Relaxed point defects in CaZn7O8 (P3m1)

Each is one defect in a periodic cell, named by the atoms that it adds and removes. Nearby atoms may have rearranged, and its site needn't be the most stable one. Unless it was free, the lattice is the bulk crystal's, which may come from another functional.

O in place of one Zn atom (Ca6O49Zn41, charge +1, atomic moments summing to 0.9 μB), loosely relaxed in r2SCAN:
96
Lattice="0 0 10.4991 9.904 5.718 0 0 11.4361 0" pbc="T T T"
Ca 3.301 5.773 0.028
Ca 6.592 11.456 0.054
O 1.647 2.806 1.816
O 3.345 11.396 1.923
O 0.018 5.713 1.962
O 6.583 5.688 1.973
O 4.932 8.547 1.969
O 1.65 8.611 1.966
O 8.294 8.596 2
O 4.96 14.277 1.972
O 8.232 14.295 1.981
O 9.892 5.715 2.194
O 3.284 5.687 2.308
O 6.618 11.419 2.318
Zn 3.262 3.715 2.417
Zn 0.08 3.798 2.398
Zn 1.711 12.392 2.527
Zn 1.6 6.738 2.616
Zn 4.996 6.677 2.65
Zn 8.213 6.677 2.573
Zn 6.593 9.447 2.595
Zn 3.303 9.53 2.585
Zn 4.898 12.393 2.631
Zn 8.32 12.413 2.621
Zn 6.59 15.231 2.586
Zn 9.889 15.217 2.642
O 3.112 3.528 4.434
O 0.741 4.062 4.409
O 1.857 12.31 4.423
O 8.071 6.685 4.535
O 6.508 3.768 4.601
O 5.044 6.711 4.611
O 1.567 6.894 4.56
O 6.534 9.343 4.553
O 3.299 9.554 4.588
O 4.83 12.472 4.578
O 8.434 12.472 4.576
O 9.851 15.18 4.602
O 1.721 3.212 4.973
Zn 6.555 5.644 5.226
Ca 3.221 5.656 5.181
Zn 4.859 8.553 5.226
Zn 1.627 8.702 5.233
Zn 3.326 11.438 5.236
Ca 6.63 11.421 5.19
Zn 8.226 14.322 5.22
Ca 0.023 0.109 5.286
Zn 0.091 5.944 5.311
Zn 4.915 14.232 5.276
Zn 7.845 8.323 5.419
O 4.923 2.903 7.216
O 6.605 5.71 7.207
O 1.644 8.604 7.214
O 4.938 8.594 7.208
O 3.315 11.407 7.207
O 9.894 11.439 7.227
O 8.2 14.302 7.203
O 8.234 8.591 7.253
O 3.285 5.732 7.436
O 1.614 2.862 7.501
O 9.887 5.72 7.54
O 6.595 11.452 7.454
Zn 4.979 6.697 7.837
Zn 3.263 3.792 7.897
Zn 6.581 3.823 7.865
Zn 1.619 6.728 7.885
Zn 8.193 6.674 7.927
Zn 3.288 9.524 7.855
Zn 6.552 9.527 7.911
Zn 9.894 9.547 7.853
Zn 1.715 12.401 7.853
Zn 4.904 12.426 7.856
Zn 8.269 12.43 7.889
Zn 9.87 15.186 7.856
O 1.515 6.772 9.824
O 5.087 6.751 9.787
O 1.818 12.418 9.811
O 4.838 12.483 9.8
O 8.363 12.476 9.831
O 9.889 15.073 9.804
O 3.339 3.713 9.866
O 6.61 3.822 9.861
O 8.094 6.771 9.862
O 6.585 9.403 9.851
O 3.308 9.512 9.851
O 9.87 9.562 9.882
Zn 1.653 2.841 10.3
Ca 0 11.428 10.431
Zn 3.336 11.421 10.442
Zn 6.578 5.719 10.479
Zn 1.639 8.606 10.476
Zn 4.946 8.562 10.473
Zn 8.237 8.601 10.479
Zn 9.897 11.473 10.452
Zn 4.972 14.299 10.464
Zn 8.252 14.304 10.484

O in place of one Zn atom (Ca6O49Zn41, charge -1, atomic moments summing to 0.9 μB), loosely relaxed in r2SCAN:
96
Lattice="0 0 10.4991 9.904 5.718 0 0 11.4361 0" pbc="T T T"
Ca 9.885 5.729 0.01
Ca 6.41 11.542 0.163
O 4.996 3.075 1.789
O 3.123 11.284 1.77
O 0.083 5.671 1.944
O 4.937 8.54 1.939
O 8.33 8.525 1.933
O 8.279 14.325 1.935
O 1.638 2.863 1.97
O 6.634 5.723 1.984
O 1.66 8.541 1.988
O 3.311 5.695 2.207
O 0.019 11.434 2.27
O 7.073 11.168 2.369
O 5.82 11.912 2.428
Zn 3.352 3.704 2.57
Zn 0.023 3.792 2.624
Zn 4.981 6.635 2.612
Zn 1.678 6.671 2.638
Zn 8.244 6.651 2.643
Zn 0.041 9.502 2.632
Zn 3.319 9.55 2.572
Zn 1.787 12.402 2.574
Zn 6.598 15.219 2.576
Zn 6.635 9.134 2.657
Zn 8.616 12.558 2.659
O 1.775 1.035 4.522
O 3.296 3.685 4.52
O 6.615 3.838 4.587
O 1.509 6.714 4.588
O 5.054 6.743 4.569
O 8.118 6.78 4.59
O 6.575 9.314 4.571
O 3.281 9.508 4.583
O 9.886 9.536 4.625
O 8.432 12.522 4.575
O 9.897 15.1 4.585
Ca 6.504 11.495 4.834
Ca 0.005 0.017 5.246
Zn 1.675 2.853 5.184
Zn 4.946 2.945 5.233
Zn 6.594 5.744 5.218
Zn 1.634 8.553 5.22
Zn 3.227 11.393 5.238
Ca 3.293 5.701 5.307
Zn 4.918 8.572 5.251
Zn 8.239 8.605 5.289
Zn 9.878 11.431 5.282
Zn 8.24 14.323 5.272
O 4.738 12.513 5.376
O 1.606 2.884 7.177
O 4.948 3.062 7.246
O 6.584 5.748 7.203
O 1.62 8.567 7.204
O 4.924 8.583 7.229
O 3.124 11.334 7.249
O 6.633 11.419 7.227
O 8.23 14.313 7.246
O 8.238 8.6 7.257
O 9.874 11.432 7.252
O 9.836 5.728 7.507
Zn 4.884 12.427 7.514
O 3.261 5.756 7.564
Zn 9.883 9.538 7.847
Zn 6.571 9.582 7.84
Zn 8.192 12.388 7.847
Zn 1.643 0.996 7.864
Zn 3.259 3.765 7.889
Zn 6.605 3.857 7.859
Zn 1.552 6.716 7.901
Zn 4.985 6.708 7.89
Zn 8.165 6.724 7.898
Zn 3.266 9.499 7.855
Zn 9.892 15.209 7.88
O 4.786 12.483 9.553
O 1.729 1.063 9.803
O 3.245 3.663 9.825
O 6.618 3.834 9.848
O 1.455 6.766 9.848
O 5.098 6.764 9.839
O 8.092 6.782 9.847
O 3.287 9.5 9.845
O 6.577 9.506 9.828
O 9.883 9.543 9.848
O 8.259 12.42 9.833
O 9.894 15.094 9.833
Zn 3.311 11.481 10.346
Ca 3.279 5.729 10.448
Zn 4.955 8.607 10.432
Zn 8.211 8.633 10.428
Zn 9.831 11.442 10.443
Zn 4.923 14.254 10.364
Zn 8.233 14.277 10.424
Zn 1.615 2.868 10.487
Zn 6.595 5.71 10.495
Zn 1.644 8.594 10.498

O in place of one Zn atom (Ca6O49Zn41, charge -3, atomic moments summing to 0.9 μB), loosely relaxed in r2SCAN:
96
Lattice="0 0 10.4991 9.904 5.718 0 0 11.4361 0" pbc="T T T"
Zn 6.572 5.625 0.026
Ca 9.869 17.074 0.114
Ca 3.378 5.476 0.35
O 4.851 3.83 1.351
O 0.158 5.648 1.908
O 8.435 8.485 1.944
O 6.97 11.2 1.909
O 3.223 11.292 1.906
O 8.221 14.309 1.945
O 1.743 2.811 1.971
O 6.701 5.732 2.019
O 1.628 8.574 1.97
O 4.98 8.55 1.964
O 0.027 11.4 2.371
Zn 8.438 12.375 2.427
Zn 6.736 9.346 2.469
Zn 6.452 3.733 2.599
Zn 0.113 3.782 2.593
O 3.32 5.875 2.559
Zn 3.32 9.498 2.58
Zn 1.798 12.338 2.635
Zn 3.551 3.332 2.713
Zn 1.6 6.743 2.695
Zn 5.097 6.693 2.682
Zn 8.256 6.674 2.7
Zn 9.879 15.154 2.658
O 5.208 13.693 3.295
Ca 6.123 11.696 3.962
O 8.232 12.415 4.432
O 6.56 9.527 4.462
O 1.372 6.759 4.641
O 5.159 6.847 4.638
O 8.14 6.872 4.636
O 3.265 9.512 4.614
O 9.885 9.546 4.591
O 1.802 12.444 4.593
O 9.886 15.063 4.607
O 3.271 3.61 4.652
O 6.688 3.954 4.696
Ca 3.29 5.75 4.976
Zn 1.606 2.851 5.227
Ca 9.875 5.715 5.215
Zn 4.992 8.681 5.239
Zn 8.157 8.736 5.213
Zn 9.731 11.449 5.221
Zn 8.207 14.216 5.166
Zn 5.022 14.261 5.215
Zn 6.639 5.806 5.294
Zn 1.628 8.559 5.288
Zn 3.22 11.372 5.36
O 4.848 12.345 5.596
O 1.553 2.808 7.201
O 4.97 3.024 7.211
O 4.914 8.556 7.23
O 8.233 8.586 7.206
O 9.899 11.399 7.213
O 8.262 14.263 7.169
O 3.28 5.748 7.262
O 6.598 5.759 7.269
O 1.631 8.528 7.265
O 3.11 11.297 7.347
O 9.837 5.684 7.478
Zn 4.9 12.384 7.603
Zn 3.235 3.817 7.696
Zn 6.647 3.839 7.772
Zn 6.565 9.475 7.843
Zn 9.867 9.52 7.84
O 6.624 11.399 7.768
Zn 8.278 12.387 7.823
Zn 1.614 0.956 7.931
Zn 1.64 6.625 7.885
Zn 4.922 6.641 7.887
Zn 8.193 6.717 7.905
Zn 3.273 9.448 7.914
Zn 9.884 15.169 7.879
O 3.154 3.673 9.615
O 4.707 12.501 9.633
O 0.053 9.326 9.83
O 6.586 9.26 9.83
O 9.892 9.48 9.842
O 8.477 12.442 9.816
O 6.702 15.217 9.75
O 1.689 6.629 9.853
O 5.006 6.613 9.854
O 8.112 6.682 9.857
O 3.319 9.467 9.898
O 1.7 12.408 9.878
Zn 4.898 2.878 10.18
Ca 6.541 11.436 10.236
Zn 0.079 5.674 10.412
Zn 1.658 2.818 10.464
Zn 1.686 8.477 10.478
Zn 4.94 8.467 10.473
Zn 8.257 8.533 10.467
Zn 3.316 11.432 10.479
Zn 8.273 14.256 10.45

Ca in place of one O atom (Ca7O47Zn42, charge +2), loosely relaxed in r2SCAN:
96
Lattice="0 0 10.4991 9.904 5.718 0 0 11.4361 0" pbc="T T T"
Ca 0.008 11.402 0.066
Zn 1.627 2.645 0.26
O 8.402 14.239 1.839
O 7.94 8.478 1.856
O 4.791 8.62 1.898
O 1.671 8.691 1.853
O 3.292 11.481 1.898
O 5.231 14.258 1.939
O 0.033 5.59 2.031
O 6.521 5.62 1.988
O 3.313 5.703 2.159
O 9.863 5.718 2.345
O 6.63 11.424 2.273
Zn 1.669 1.224 2.384
Zn 8.132 6.653 2.616
Zn 5.008 6.823 2.568
Zn 1.656 6.943 2.554
Zn 0.036 9.495 2.598
Zn 6.354 9.495 2.601
Zn 3.244 9.658 2.578
Zn 4.874 12.425 2.592
Zn 8.312 12.45 2.599
Zn 6.911 15.183 2.571
Zn 9.019 9.693 2.744
Zn 4.413 4.226 2.882
Ca 1.725 4.252 2.961
O 1.852 1.128 4.373
O 0.011 3.802 4.511
O 3.347 3.805 4.519
O 1.612 6.572 4.467
O 5.034 6.676 4.514
O 0.019 9.268 4.538
O 6.613 9.343 4.535
O 8.418 12.432 4.544
O 4.8 12.489 4.541
O 8.083 6.744 4.566
O 3.284 9.5 4.57
O 6.583 15.221 4.56
Ca 0.061 11.426 4.975
Zn 3.273 11.433 5.138
Zn 6.593 5.697 5.223
Zn 1.664 8.478 5.178
Zn 4.945 8.537 5.174
Ca 6.584 11.43 5.193
Zn 8.255 14.261 5.234
Zn 1.744 2.753 5.337
Zn 0.014 5.746 5.282
Zn 8.224 8.524 5.3
Zn 4.952 14.252 5.29
Ca 3.353 5.781 5.584
O 3.277 11.394 7.119
O 1.642 2.859 7.224
O 4.916 2.864 7.236
O 0.021 5.657 7.229
O 6.571 5.67 7.196
O 1.667 8.489 7.151
O 4.925 8.514 7.153
O 8.277 8.567 7.24
O 8.221 14.254 7.197
O 9.899 17.132 7.254
O 6.581 11.412 7.443
Zn 0.003 9.496 7.748
O 3.303 5.67 7.796
Zn 8.241 6.626 7.81
Zn 3.288 9.504 7.761
Zn 6.572 9.46 7.826
Zn 1.651 12.344 7.821
Zn 4.872 12.371 7.833
Zn 6.595 15.217 7.841
Zn 0.007 3.772 7.93
Zn 8.277 12.363 7.853
Zn 3.268 3.654 8.043
Zn 1.555 6.688 7.975
Zn 5.064 6.702 7.97
O 0.001 9.397 9.696
O 1.748 12.389 9.731
O 8.143 6.66 9.765
O 6.584 9.359 9.765
O 3.301 9.52 9.758
O 4.816 12.442 9.777
O 8.402 12.383 9.806
O 6.609 15.203 9.837
O 0.023 3.717 9.92
O 1.465 6.735 9.922
O 5.142 6.738 9.902
O 3.219 3.523 9.982
Ca 3.306 5.664 10.339
Zn 1.647 8.612 10.345
Zn 8.295 14.245 10.325
Zn 8.218 8.503 10.352
Zn 4.924 8.591 10.403
Zn 3.285 11.421 10.399
Zn 6.639 5.657 10.47
Zn 9.892 11.333 10.476
Ca 6.582 11.408 10.48
Zn 4.96 14.252 10.458

Ca in place of one O atom (Ca7O47Zn42, charge +4), loosely relaxed in r2SCAN:
96
Lattice="0 0 10.4991 9.904 5.718 0 0 11.4361 0" pbc="T T T"
Ca 6.514 11.516 0.044
Ca 0.027 11.32 0.075
Ca 1.632 4.128 1.214
O 4.907 8.544 1.908
O 8.25 8.606 1.947
O 3.35 11.409 1.916
O 8.278 14.297 1.898
O 0.024 5.608 1.973
O 3.226 5.607 2.049
O 6.593 5.7 1.962
O 1.664 8.608 1.963
O 5.019 14.316 1.972
O 9.887 5.71 2.343
O 6.615 11.43 2.308
Zn 4.992 6.706 2.576
Zn 8.164 6.73 2.632
Zn 3.326 9.486 2.583
Zn 6.496 9.457 2.579
Zn 4.917 12.439 2.644
Zn 8.281 12.479 2.606
Zn 6.723 15.257 2.581
Zn 1.632 6.779 2.651
Zn 9.894 15.132 2.652
Zn 1.761 11.946 2.789
Zn 3.977 4.08 2.996
Zn 9.207 9.824 3.035
O 4.984 6.684 4.51
O 6.607 9.343 4.52
O 8.405 12.45 4.542
O 1.785 1.073 4.604
O 6.573 3.796 4.57
O 1.559 6.749 4.563
O 8.046 6.776 4.556
O 3.294 9.542 4.569
O 4.774 12.52 4.57
O 9.894 15.05 4.583
O 3.307 3.777 4.721
O 9.868 9.561 4.785
Zn 6.556 5.706 5.171
Ca 9.822 5.708 5.16
Zn 1.656 8.597 5.235
Zn 4.942 8.55 5.152
Zn 3.331 11.418 5.232
Ca 6.572 11.427 5.173
Zn 8.224 14.283 5.226
Zn 1.658 2.885 5.281
Zn 0.027 5.836 5.309
Zn 4.979 14.281 5.319
Zn 8.151 8.517 5.354
Ca 3.263 5.835 5.536
O 4.968 8.588 7.134
O 6.643 5.69 7.152
O 1.69 8.529 7.225
O 3.365 11.351 7.189
O 8.21 14.305 7.194
O 1.648 2.857 7.343
O 4.965 2.882 7.279
O 0.013 5.772 7.283
O 8.244 8.569 7.297
O 6.58 11.441 7.427
O 9.857 17.078 7.392
Zn 1.681 12.121 7.698
O 3.357 5.769 7.78
Zn 5.171 6.774 7.83
Zn 3.337 9.463 7.835
Zn 9.803 9.616 7.76
Zn 8.216 12.445 7.828
Zn 9.896 15.139 7.83
Zn 3.39 3.808 7.897
Zn 6.624 3.84 7.857
Zn 8.232 6.652 7.897
Zn 6.571 9.52 7.882
Zn 4.917 12.402 7.868
Zn 1.571 6.735 8.033
Zn 1.573 2.648 9.412
O 5.358 6.89 9.748
O 1.765 12.261 9.693
O 8.263 6.759 9.846
O 0.019 9.297 9.778
O 3.317 9.464 9.842
O 6.674 9.487 9.83
O 4.744 12.54 9.807
O 8.26 12.526 9.781
O 0.083 3.844 9.917
O 6.542 3.868 9.863
O 3.13 3.68 9.995
O 1.531 6.627 10.015
Ca 3.563 5.865 10.206
Zn 8.269 8.597 10.43
Zn 5.033 8.654 10.425
Zn 3.329 11.373 10.404
Zn 9.73 11.561 10.378
Zn 8.211 14.36 10.402
Zn 4.907 2.903 10.475
Zn 6.724 5.756 10.48
Zn 1.66 8.541 10.478

Ca in place of one O atom (Ca7O47Zn42, charge +3, atomic moments summing to 0.5 μB), loosely relaxed in r2SCAN:
96
Lattice="0 0 10.4991 9.904 5.718 0 0 11.4361 0" pbc="T T T"
Ca 9.878 17.09 0.035
O 8.378 14.317 1.849
O 4.784 8.516 1.883
O 8.067 8.559 1.915
O 1.66 8.661 1.888
O 3.375 11.421 1.904
O 5.248 14.207 1.914
O 0.03 5.628 2.045
O 6.568 5.675 1.965
O 3.233 5.6 2.164
O 9.884 5.74 2.314
O 6.713 11.348 2.29
Zn 1.74 12.347 2.499
Zn 4.973 6.712 2.578
Zn 8.163 6.725 2.629
Zn 1.623 6.891 2.583
Zn 6.327 9.391 2.57
Zn 0.039 9.505 2.63
Zn 3.267 9.568 2.578
Zn 4.968 12.373 2.609
Zn 8.306 12.549 2.589
Zn 6.869 15.256 2.574
Ca 1.569 4.091 2.831
Zn 4.282 4.088 2.816
Zn 8.762 9.989 2.952
O 1.829 1.111 4.44
O 3.246 3.743 4.457
O 0.003 3.833 4.54
O 1.586 6.646 4.506
O 5.026 6.687 4.521
O 6.644 9.34 4.509
O 8.408 12.423 4.532
O 4.808 12.484 4.536
O 8.09 6.735 4.57
O 0.002 9.288 4.559
O 3.307 9.506 4.564
O 6.569 15.225 4.554
Ca 0.029 11.417 5.077
Zn 3.297 11.419 5.148
Zn 6.583 5.698 5.209
Zn 1.674 8.522 5.188
Zn 4.965 8.538 5.182
Ca 6.585 11.417 5.223
Zn 4.932 14.266 5.247
Zn 8.236 14.261 5.234
Zn 0.025 5.783 5.31
Zn 8.226 8.501 5.319
Zn 1.699 2.774 5.38
Ca 3.322 5.743 5.496
O 3.3 11.401 7.126
O 4.931 2.867 7.198
O 6.591 5.68 7.181
O 1.676 8.516 7.163
O 4.946 8.544 7.158
O 8.225 14.257 7.195
O 1.639 2.849 7.285
O 0.01 5.679 7.254
O 8.276 8.57 7.253
O 9.9 17.13 7.331
O 6.598 11.417 7.466
O 3.299 5.689 7.729
Zn 8.231 6.638 7.833
Zn 0.011 9.471 7.76
Zn 3.304 9.506 7.767
Zn 6.579 9.469 7.849
Zn 1.675 12.305 7.817
Zn 4.899 12.383 7.826
Zn 6.608 15.232 7.819
Zn 5.059 6.703 7.905
Zn 9.881 9.52 7.905
Zn 8.276 12.385 7.886
Zn 3.318 3.707 7.968
Zn 1.563 6.708 7.965
O 0.012 9.372 9.705
O 5.15 6.746 9.84
O 8.15 6.711 9.788
O 6.596 9.366 9.792
O 3.302 9.509 9.767
O 1.765 12.335 9.766
O 4.82 12.447 9.771
O 8.394 12.414 9.838
O 6.619 15.236 9.815
O 3.289 3.565 9.936
O 0.029 3.76 9.929
O 1.477 6.742 9.913
Zn 1.628 2.708 10.323
Ca 3.325 5.702 10.337
Zn 8.285 14.28 10.336
Zn 8.226 8.535 10.419
Zn 1.65 8.611 10.387
Zn 4.929 8.58 10.383
Zn 3.332 11.39 10.4
Zn 5.01 14.249 10.426
Zn 6.636 5.691 10.456
Ca 6.59 11.412 10.489
Zn 9.89 11.394 10.497

Zn in place of one O atom (Ca6O47Zn43, charge +2), loosely relaxed in r2SCAN:
96
Lattice="0 0 10.4991 9.904 5.718 0 0 11.4361 0" pbc="T T T"
Ca 3.313 5.743 0.072
Ca 9.885 17.128 0.072
O 4.981 2.875 1.934
O 6.62 5.707 1.934
O 1.669 8.569 1.937
O 8.28 8.595 1.926
O 3.302 11.403 1.937
O 9.901 11.405 1.926
O 1.667 2.849 1.997
O 4.963 8.564 1.961
O 8.268 14.289 1.961
O 6.619 11.425 2.253
Zn 4.966 12.382 2.341
O 3.304 5.715 2.36
O 0.003 11.434 2.36
Zn 6.642 15.256 2.549
Zn 0.002 3.811 2.574
Zn 3.321 3.774 2.555
Zn 1.56 6.702 2.602
Zn 5.045 6.695 2.631
Zn 8.182 6.735 2.603
Zn 0.023 9.436 2.634
Zn 6.623 9.444 2.612
Zn 3.315 9.493 2.551
Zn 1.692 12.391 2.556
Zn 8.336 12.411 2.613
Zn 3.859 13.015 4.416
O 1.438 6.694 4.548
O 8.128 6.848 4.548
O 3.394 3.495 4.598
O 0.007 3.811 4.585
O 6.735 3.901 4.56
O 5.107 6.71 4.58
O 0.042 9.376 4.583
O 3.294 9.37 4.563
O 6.572 9.443 4.574
O 1.968 12.465 4.6
O 8.311 12.458 4.575
Ca 0.004 0.045 5.099
Ca 3.268 5.689 5.098
Ca 6.435 11.53 5.128
Zn 6.674 5.805 5.242
Zn 1.613 8.474 5.243
Zn 4.997 8.517 5.238
Zn 8.224 8.657 5.237
Zn 9.823 11.427 5.237
Zn 8.323 14.286 5.238
Zn 1.556 2.914 5.316
Zn 5.256 3.205 5.477
Zn 3.147 10.997 5.485
O 1.633 2.868 7.249
O 6.622 5.688 7.208
O 1.686 8.575 7.21
O 4.944 8.573 7.209
O 8.274 8.599 7.208
O 9.896 11.407 7.208
O 8.252 14.302 7.208
O 4.991 2.896 7.325
O 3.286 11.382 7.331
O 3.307 5.705 7.365
O 0.011 11.435 7.366
O 6.573 11.453 7.4
Zn 1.617 6.666 7.831
Zn 4.992 6.667 7.834
Zn 8.239 6.704 7.83
Zn 0.022 9.496 7.835
Zn 6.604 9.492 7.831
Zn 8.287 12.405 7.831
Zn 1.635 0.98 7.903
Zn 3.27 3.808 7.902
Zn 3.32 9.426 7.943
Zn 9.879 9.544 7.894
Zn 4.915 12.409 7.905
Zn 6.7 15.283 7.937
O 1.757 1.015 9.848
O 3.301 3.687 9.846
O 1.553 6.726 9.781
O 5.078 6.727 9.787
O 8.158 6.731 9.78
O 0.015 9.39 9.787
O 6.615 9.35 9.779
O 8.414 12.469 9.78
O 0.02 3.803 9.879
O 3.316 9.494 9.906
O 4.841 12.453 9.863
O 6.641 15.255 9.901
Zn 4.972 2.885 10.408
Zn 0.026 5.722 10.427
Zn 6.62 5.75 10.437
Zn 1.633 8.547 10.441
Zn 8.266 8.555 10.426
Zn 3.289 11.407 10.411
Zn 1.661 2.853 10.476
Zn 4.99 8.548 10.465
Ca 6.664 11.399 10.456
Zn 8.296 14.278 10.465

Zn in place of one O atom (Ca6O47Zn43, charge +4), loosely relaxed in r2SCAN:
96
Lattice="0 0 10.4991 9.904 5.718 0 0 11.4361 0" pbc="T T T"
Ca 0.031 11.281 0.045
Ca 6.454 11.549 0.068
Zn 1.638 4.728 0.841
O 0.103 5.576 1.918
O 4.931 8.537 1.904
O 3.353 11.382 1.924
O 8.258 14.27 1.904
O 3.117 5.584 1.963
O 6.613 5.681 1.953
O 1.664 8.581 1.969
O 8.249 8.574 1.973
O 5 14.302 1.969
O -0.001 11.389 2.309
O 6.612 11.431 2.323
Zn 5.082 6.718 2.589
Zn 8.214 6.69 2.635
Zn 3.333 9.463 2.588
Zn 6.539 9.458 2.602
Zn 8.275 12.454 2.632
Zn 6.681 15.236 2.598
Zn 1.633 6.775 2.719
Zn 4.896 12.434 2.654
Zn 9.883 15.113 2.654
Zn 3.728 3.983 2.842
Zn 1.756 11.951 2.787
Zn 9.451 9.705 2.907
O 4.993 6.673 4.504
O 6.592 9.323 4.536
O 1.775 1.041 4.613
O 1.582 6.71 4.622
O 8.072 6.75 4.558
O 0.009 9.321 4.588
O 3.288 9.525 4.573
O 8.441 12.439 4.551
O 4.774 12.511 4.582
O 6.585 15.212 4.584
O 3.29 3.735 4.657
O 9.885 9.526 4.75
Ca 6.585 11.419 5.14
Zn 6.575 5.687 5.163
Ca 9.832 5.683 5.226
Zn 4.933 8.544 5.158
Zn 3.329 11.405 5.236
Zn 8.238 14.273 5.225
Zn 1.665 2.855 5.288
Zn 0.032 5.773 5.314
Zn 8.167 8.517 5.319
Zn 1.665 8.568 5.258
Zn 4.962 14.293 5.301
Ca 3.303 5.76 5.525
O 6.663 5.698 7.145
O 4.963 8.608 7.14
O 3.331 11.366 7.198
O 8.203 14.325 7.194
O 4.922 2.914 7.279
O 1.684 8.513 7.251
O 8.248 8.584 7.281
O 9.896 11.466 7.303
O 1.637 2.856 7.376
O 6.554 11.457 7.393
O 9.877 17.091 7.465
Zn 1.686 12.224 7.747
Zn 6.598 3.846 7.845
O 3.374 5.76 7.784
Zn 5.195 6.789 7.794
Zn 3.324 9.483 7.833
Zn 9.829 9.58 7.796
Zn 4.897 12.419 7.839
Zn 8.186 12.455 7.785
Zn 9.895 15.141 7.838
Zn 3.325 3.784 7.95
Zn 8.236 6.68 7.905
Zn 6.581 9.543 7.872
Zn 1.575 6.702 8.011
Zn 1.548 2.645 9.726
O 5.452 6.95 9.706
O 1.776 12.267 9.737
O 8.173 12.56 9.745
O 0.01 9.237 9.788
O 3.317 9.441 9.849
O 6.703 9.536 9.829
O 4.697 12.575 9.783
O 6.502 3.89 9.86
O 8.296 6.785 9.858
O 0.083 3.895 9.973
O 1.531 6.56 10.023
O 3.067 3.785 10.093
Ca 3.664 5.956 10.16
Zn 9.634 11.609 10.315
Zn 5.065 8.689 10.422
Zn 3.333 11.354 10.417
Zn 8.169 14.376 10.409
Zn 4.86 2.924 10.488
Zn 6.759 5.768 10.476
Zn 1.659 8.51 10.488
Zn 8.262 8.608 10.478

Zn in place of one O atom (Ca6O47Zn43, charge +3, atomic moments summing to 0.7 μB), loosely relaxed in r2SCAN:
96
Lattice="0 0 10.4991 9.904 5.718 0 0 11.4361 0" pbc="T T T"
Ca 3.32 5.757 0.068
Ca 9.876 17.114 0.068
O 6.603 5.7 1.933
O 1.667 8.587 1.935
O 8.268 8.596 1.92
O 9.896 11.413 1.919
O 1.653 2.856 2.007
O 4.95 2.87 1.992
O 4.956 8.581 1.963
O 3.291 11.436 1.999
O 8.251 14.286 1.962
Zn 4.99 12.37 2.087
O 6.616 11.427 2.272
O 3.302 5.732 2.362
O 9.888 5.708 2.362
Zn 1.633 0.966 2.526
Zn 3.283 3.814 2.525
Zn 1.554 6.715 2.59
Zn 5.047 6.712 2.633
Zn 8.166 6.733 2.59
Zn 0.01 9.425 2.635
Zn 6.619 9.433 2.633
Zn 3.308 9.493 2.563
Zn 9.882 9.542 2.572
Zn 8.346 12.419 2.632
Zn 6.64 15.262 2.561
Zn 3.799 13.047 4.197
O 1.433 6.714 4.535
O 8.108 6.844 4.536
O 3.431 3.473 4.602
O 0.031 3.798 4.583
O 5.095 6.715 4.581
O 0.033 9.382 4.582
O 3.307 9.418 4.574
O 6.58 9.454 4.59
O 2.001 12.444 4.606
O 8.307 12.446 4.59
O 6.704 15.302 4.571
Ca 3.249 5.696 5.082
Ca 9.892 5.77 5.085
Ca 6.419 11.54 5.118
Zn 6.66 5.802 5.24
Zn 1.61 8.487 5.242
Zn 4.998 8.522 5.243
Zn 8.233 8.652 5.234
Zn 9.834 11.423 5.234
Zn 8.323 14.282 5.242
Zn 1.562 2.909 5.342
Zn 5.217 3.286 5.536
Zn 3.059 10.991 5.544
O 0.005 5.682 7.201
O 6.623 5.675 7.204
O 1.699 8.58 7.206
O 4.945 8.572 7.209
O 8.287 8.59 7.2
O 8.254 14.302 7.208
O 1.646 2.859 7.264
O 4.992 14.295 7.349
O 3.315 5.689 7.352
O 0.029 11.436 7.355
O 3.317 11.399 7.356
O 6.581 11.448 7.393
Zn 1.626 6.663 7.824
Zn 4.993 6.664 7.829
Zn 8.245 6.697 7.824
Zn 0.026 9.495 7.83
Zn 6.616 9.48 7.82
Zn 8.303 12.402 7.82
Zn 1.637 0.979 7.924
Zn 3.272 3.807 7.919
Zn 9.881 9.543 7.892
Zn 3.33 9.414 7.96
Zn 4.954 12.386 7.982
Zn 6.716 15.281 7.953
O 1.564 6.73 9.772
O 5.082 6.727 9.78
O 8.16 6.718 9.772
O 6.622 9.325 9.764
O 0.019 9.387 9.78
O 8.439 12.475 9.764
O 3.306 3.682 9.868
O 0.019 3.802 9.878
O 3.322 9.502 9.923
O 1.763 12.45 9.873
O 6.641 15.248 9.917
O 4.886 12.43 9.977
Zn 4.98 2.905 10.414
Zn 0.043 5.723 10.416
Zn 6.619 5.75 10.433
Zn 1.634 8.547 10.435
Zn 8.272 8.538 10.417
Zn 3.279 11.396 10.419
Zn 1.65 2.861 10.475
Zn 4.997 8.544 10.464
Ca 6.751 11.349 10.454
Zn 8.305 14.273 10.463
